Relaxed structures: PdSe2 on In2Se3-tet

In the stack, the two sheets are strained by up to about 3% to share a cell.

The stack (In28Pd12Se66), relaxed in r2SCAN+rVV10:
106
Lattice="8.0974 0 0 1.434 24.4169 0 0 0 25.5927" pbc="T T F"
Se 4.039 0 7.003
Se 8.086 0 7.004
Se 1.928 3.486 7.005
Se 5.977 3.488 7.004
Se 3.878 6.977 6.997
Se 7.924 6.978 6.996
Se 1.763 10.463 6.997
Se 5.813 10.465 6.996
Se 3.7 13.953 7.002
Se 7.748 13.956 7.001
Se 1.595 17.441 7.007
Se 5.646 17.442 7.006
Se 3.539 20.928 7.009
Se 7.587 20.929 7.008
In 1.999 1.159 8.317
In 6.047 1.161 8.318
In 3.94 4.652 8.314
In 7.987 4.653 8.314
In 1.84 8.136 8.309
In 5.889 8.137 8.31
In 3.776 11.621 8.312
In 7.823 11.622 8.312
In 1.661 15.111 8.314
In 5.711 15.112 8.315
In 3.61 18.599 8.319
In 7.658 18.6 8.32
In 1.504 22.091 8.318
In 5.554 22.091 8.318
Se 3.997 2.324 9.999
Se 8.041 2.324 9.999
Se 1.892 5.816 9.976
Se 5.942 5.812 9.988
Se 3.828 9.305 9.987
Se 7.873 9.3 9.991
Se 1.718 12.784 9.979
Se 5.772 12.785 9.987
Se 3.661 16.28 9.999
Se 7.707 16.278 10.008
Se 1.551 19.764 10.004
Se 5.602 19.764 10.007
Se 3.497 23.255 10.002
Se 7.545 23.254 10.008
In 3.976 2.331 12.511
In 8.003 2.328 12.511
In 1.876 5.831 12.484
In 5.929 5.816 12.5
In 3.815 9.325 12.499
In 7.846 9.311 12.501
In 1.689 12.782 12.488
In 5.759 12.778 12.498
In 3.643 16.287 12.513
In 7.682 16.278 12.524
In 1.522 19.763 12.519
In 5.585 19.761 12.523
In 3.481 23.264 12.516
In 7.528 23.257 12.524
Se 1.933 3.507 13.712
Se 3.902 6.99 13.708
Se 7.955 6.978 13.725
Se 1.765 10.457 13.735
Se 3.717 13.932 13.702
Se 7.773 13.934 13.741
Se 3.544 20.93 13.746
Se 0.017 0.005 13.761
Se 4.061 0.009 13.763
Se 5.982 3.501 13.763
Se 5.821 10.463 13.764
Se 1.614 17.431 13.764
Se 5.657 17.434 13.781
Se 7.596 20.928 13.774
Se 7.905 10.404 17.039
Se 8.367 18.54 17.044
Se 3.527 19.38 17.036
Se 7.816 23.464 17.046
Se 7.433 2.258 17.06
Se 2.577 3.094 17.096
Se 3.589 6.325 17.105
Se 6.842 7.179 17.083
Se 3.065 11.268 17.063
Se 4.088 14.49 17.122
Se 7.327 15.343 17.079
Se 4.563 22.62 17.053
Pd 0.321 0.164 17.821
Pd 4.364 0.17 17.822
Pd 0.55 4.238 17.824
Pd 4.603 4.232 17.832
Pd 0.789 8.308 17.816
Pd 4.831 8.312 17.829
Pd 1.034 12.385 17.806
Pd 5.089 12.383 17.829
Pd 1.27 16.453 17.824
Pd 5.316 16.465 17.849
Pd 1.504 20.517 17.794
Pd 5.553 20.519 17.799
Se 2.346 1.272 18.634
Se 5.595 2.139 18.588
Se 6.627 5.349 18.612
Se 1.755 6.214 18.628
Se 2.813 9.436 18.591
Se 6.074 10.283 18.578
Se 7.116 13.498 18.593
Se 2.236 14.358 18.623
Se 3.291 17.581 18.606
Se 6.545 18.441 18.594
Se 7.584 21.637 18.579
Se 2.732 22.481 18.585
